Relaxed structures from a DFT study of the reaction GeH3CH3(g) → GeH2CH3* + H* (dissociative adsorption) at the two atoms of one dimer (bare Si and bare Si) on otherwise Cl-covered Si(001)-2×1

They can include metastable forms and reference structures, such as a clean host or a free molecule. Learned potentials proposed many of the starting structures, and made any amorphous part.

A slab (CCl14GeH38Si112), relaxed in r2SCAN+rVV10 with the first 64 atoms held:
166
Lattice="15.3748 0 0 0 15.3748 0 0 0 27.5" pbc="T T F"
H 1.922 0.789 6
H 5.766 0.789 6
H 9.609 0.789 6
H 13.453 0.789 6
H 1.922 3.055 6
H 5.766 3.055 6
H 9.609 3.055 6
H 13.453 3.055 6
H 1.922 4.633 6
H 5.766 4.633 6
H 9.609 4.633 6
H 13.453 4.633 6
H 1.922 6.899 6
H 5.766 6.899 6
H 9.609 6.899 6
H 13.453 6.899 6
H 1.922 8.476 6
H 5.766 8.476 6
H 9.609 8.476 6
H 13.453 8.476 6
H 1.922 10.742 6
H 5.766 10.742 6
H 9.609 10.742 6
H 13.453 10.742 6
H 1.922 12.32 6
H 5.766 12.32 6
H 9.609 12.32 6
H 13.453 12.32 6
H 1.922 14.586 6
H 5.766 14.586 6
H 9.609 14.586 6
H 13.453 14.586 6
Si 1.922 1.922 6.968
Si 5.766 1.922 6.968
Si 9.609 1.922 6.968
Si 13.453 1.922 6.968
Si 1.922 5.766 6.968
Si 5.766 5.766 6.968
Si 9.609 5.766 6.968
Si 13.453 5.766 6.968
Si 1.922 9.609 6.968
Si 5.766 9.609 6.968
Si 9.609 9.609 6.968
Si 13.453 9.609 6.968
Si 1.922 13.453 6.968
Si 5.766 13.453 6.968
Si 9.609 13.453 6.968
Si 13.453 13.453 6.968
Si 0 1.922 8.327
Si 3.844 1.922 8.327
Si 7.687 1.922 8.327
Si 11.531 1.922 8.327
Si 0 5.766 8.327
Si 3.844 5.766 8.327
Si 7.687 5.766 8.327
Si 11.531 5.766 8.327
Si 0 9.609 8.327
Si 3.844 9.609 8.327
Si 7.687 9.609 8.327
Si 11.531 9.609 8.327
Si 0 13.453 8.327
Si 3.844 13.453 8.327
Si 7.687 13.453 8.327
Si 11.531 13.453 8.327
Si 3.873 0 9.683
Si 7.654 0 9.683
Si 11.557 0 9.685
Si 15.342 0 9.684
Si 3.883 3.845 9.687
Si 7.657 3.843 9.683
Si 11.562 3.842 9.68
Si 15.344 3.845 9.686
Si 3.879 7.687 9.684
Si 7.655 7.688 9.685
Si 11.556 7.687 9.683
Si 15.345 7.687 9.684
Si 3.881 11.529 9.688
Si 7.656 11.532 9.682
Si 11.562 11.533 9.681
Si 15.344 11.53 9.685
Si 1.92 -0.001 10.963
Si 9.604 0.002 10.967
Si 1.925 3.842 10.961
Si 9.612 3.84 10.957
Si 1.925 7.686 10.96
Si 9.608 7.689 10.967
Si 1.924 11.53 10.963
Si 9.61 11.537 10.955
Si 5.763 0 11.118
Si 13.449 0 11.119
Si 13.449 3.845 11.119
Si 5.774 3.854 11.13
Si 5.765 7.687 11.124
Si 13.448 7.687 11.112
Si 5.773 11.52 11.13
Si 13.449 11.53 11.119
Si 1.921 1.921 12.285
Si 9.601 1.925 12.287
Si 1.93 5.764 12.283
Si 9.58 5.758 12.278
Si 1.927 9.607 12.285
Si 9.578 9.62 12.277
Si 1.92 13.451 12.286
Si 9.599 13.453 12.285
Si 5.765 1.923 12.513
Si 13.448 1.923 12.517
Si 5.799 5.776 12.536
Si 13.445 5.772 12.514
Si 5.797 9.598 12.536
Si 13.445 9.602 12.515
Si 5.763 13.452 12.512
Si 13.448 13.452 12.516
Si 0.09 1.92 13.765
Si 3.751 1.922 13.766
Si 7.772 1.931 13.773
Si 11.432 1.924 13.768
Si 0.092 5.761 13.755
Si 3.763 5.766 13.762
Si 11.42 5.76 13.756
Si 7.809 5.866 13.807
Si 7.807 9.507 13.808
Si 0.09 9.607 13.76
Si 3.762 9.607 13.763
Si 11.418 9.619 13.753
Si 7.771 13.447 13.771
Si 0.089 13.452 13.766
Si 3.749 13.451 13.766
Si 11.431 13.457 13.764
Si 10.541 7.691 14.783
Si 0.711 -0.001 14.978
Si 3.13 0 14.978
Si 8.39 0.001 14.979
Si 10.808 0.002 14.979
Si 0.713 3.843 14.973
Si 3.132 3.847 14.976
Si 10.782 3.846 14.963
Si 8.365 3.883 14.956
Si 0.719 7.682 14.96
Si 3.137 7.686 14.975
Si 0.711 11.527 14.973
Si 3.131 11.526 14.977
Si 8.362 11.494 14.95
Si 10.778 11.535 14.953
Si 8.212 7.686 15.305
H 11.421 7.689 16.251
Cl 3.831 0 16.916
Cl 7.694 -0.001 16.92
Cl 11.516 0.001 16.916
Cl 0 3.847 16.91
Cl 3.825 3.842 16.917
Cl 7.698 3.884 16.914
Cl 11.486 3.878 16.912
Cl 3.84 7.687 16.914
Cl 15.364 7.66 16.901
Cl 3.824 11.532 16.918
Cl 7.702 11.492 16.914
Cl 11.473 11.523 16.91
Cl 15.369 11.513 16.91
Cl 0.007 15.372 16.915
Ge 11.649 7.891 17.867
H 12.739 8.943 17.864
H 12.138 6.503 18.237
H 9.618 9.351 18.153
H 9.206 7.642 18.423
C 9.951 8.415 18.599
H 10.081 8.558 19.673

A slab (CCl14GeH38Si112), relaxed in r2SCAN+rVV10 with the first 64 atoms held:
166
Lattice="15.3748 0 0 0 15.3748 0 0 0 27.5" pbc="T T F"
H 1.922 0.789 6
H 5.766 0.789 6
H 9.609 0.789 6
H 13.453 0.789 6
H 1.922 3.055 6
H 5.766 3.055 6
H 9.609 3.055 6
H 13.453 3.055 6
H 1.922 4.633 6
H 5.766 4.633 6
H 9.609 4.633 6
H 13.453 4.633 6
H 1.922 6.899 6
H 5.766 6.899 6
H 9.609 6.899 6
H 13.453 6.899 6
H 1.922 8.476 6
H 5.766 8.476 6
H 9.609 8.476 6
H 13.453 8.476 6
H 1.922 10.742 6
H 5.766 10.742 6
H 9.609 10.742 6
H 13.453 10.742 6
H 1.922 12.32 6
H 5.766 12.32 6
H 9.609 12.32 6
H 13.453 12.32 6
H 1.922 14.586 6
H 5.766 14.586 6
H 9.609 14.586 6
H 13.453 14.586 6
Si 1.922 1.922 6.968
Si 5.766 1.922 6.968
Si 9.609 1.922 6.968
Si 13.453 1.922 6.968
Si 1.922 5.766 6.968
Si 5.766 5.766 6.968
Si 9.609 5.766 6.968
Si 13.453 5.766 6.968
Si 1.922 9.609 6.968
Si 5.766 9.609 6.968
Si 9.609 9.609 6.968
Si 13.453 9.609 6.968
Si 1.922 13.453 6.968
Si 5.766 13.453 6.968
Si 9.609 13.453 6.968
Si 13.453 13.453 6.968
Si 0 1.922 8.327
Si 3.844 1.922 8.327
Si 7.687 1.922 8.327
Si 11.531 1.922 8.327
Si 0 5.766 8.327
Si 3.844 5.766 8.327
Si 7.687 5.766 8.327
Si 11.531 5.766 8.327
Si 0 9.609 8.327
Si 3.844 9.609 8.327
Si 7.687 9.609 8.327
Si 11.531 9.609 8.327
Si 0 13.453 8.327
Si 3.844 13.453 8.327
Si 7.687 13.453 8.327
Si 11.531 13.453 8.327
Si 3.875 0 9.683
Si 7.661 0 9.684
Si 11.566 -0.001 9.681
Si 15.344 0 9.684
Si 3.875 3.845 9.686
Si 7.657 3.842 9.681
Si 11.562 3.844 9.684
Si 15.337 3.845 9.688
Si 3.874 7.687 9.684
Si 7.664 7.687 9.684
Si 11.564 7.686 9.685
Si 15.339 7.687 9.685
Si 3.875 11.53 9.685
Si 7.656 11.533 9.679
Si 11.564 11.532 9.683
Si 15.339 11.53 9.686
Si 1.923 0.001 10.964
Si 1.919 3.845 10.963
Si 9.606 3.842 10.959
Si 1.92 7.688 10.961
Si 9.613 7.683 10.969
Si 1.92 11.531 10.963
Si 9.607 11.533 10.954
Si 9.616 15.373 10.962
Si 5.767 -0.001 11.115
Si 13.453 0.002 11.12
Si 5.77 3.847 11.12
Si 13.446 3.855 11.131
Si 5.77 7.686 11.113
Si 13.453 7.686 11.126
Si 5.77 11.529 11.119
Si 13.449 11.522 11.128
Si 1.923 1.923 12.286
Si 9.622 1.92 12.28
Si 1.917 5.767 12.285
Si 9.64 5.756 12.289
Si 1.919 9.609 12.285
Si 9.646 9.616 12.276
Si 1.923 13.453 12.285
Si 9.619 13.45 12.281
Si 5.766 1.922 12.511
Si 13.45 1.925 12.516
Si 5.775 5.774 12.52
Si 13.421 5.774 12.539
Si 5.774 9.601 12.515
Si 13.428 9.602 12.532
Si 5.767 13.452 12.513
Si 13.453 13.452 12.513
Si 7.787 1.914 13.748
Si 7.803 9.617 13.75
Si 0.092 1.923 13.764
Si 3.753 1.923 13.767
Si 11.441 1.935 13.777
Si 0.083 5.771 13.765
Si 3.753 5.765 13.76
Si 7.798 5.763 13.77
Si 11.413 5.865 13.816
Si 11.421 9.515 13.802
Si 0.086 9.605 13.764
Si 3.754 9.611 13.76
Si 11.444 13.446 13.771
Si 0.092 13.453 13.765
Si 3.754 13.454 13.766
Si 7.786 13.455 13.756
Si 8.687 7.695 14.795
Si 0.712 0.001 14.977
Si 3.131 0.001 14.979
Si 8.407 -0.001 14.972
Si 10.825 0.001 14.977
Si 0.708 3.848 14.973
Si 3.126 3.846 14.976
Si 8.413 3.829 14.955
Si 10.835 3.883 14.968
Si 0.717 7.688 14.983
Si 3.139 7.688 14.968
Si 0.71 11.528 14.974
Si 3.129 11.531 14.974
Si 8.428 11.533 14.95
Si 10.847 11.495 14.953
Si 11.024 7.698 15.297
H 7.858 7.792 16.283
Cl 0.012 0 16.915
Cl 3.834 0.002 16.916
Cl 0.006 3.841 16.912
Cl 7.614 3.768 16.87
Cl 3.817 3.854 16.92
Cl 11.483 3.878 16.935
Cl 0.012 7.688 16.921
Cl 3.909 7.691 16.892
Cl 0.013 11.533 16.914
Cl 3.826 11.528 16.917
Cl 7.667 11.503 16.88
Cl 11.51 11.5 16.917
Cl 7.698 15.359 16.909
Cl 11.519 15.373 16.918
H 9.197 6.119 17.554
Ge 8.294 7.306 17.811
H 9.926 9.209 18.034
H 6.904 6.932 18.309
C 9.139 8.805 18.669
H 8.415 9.579 18.904
H 9.591 8.428 19.588
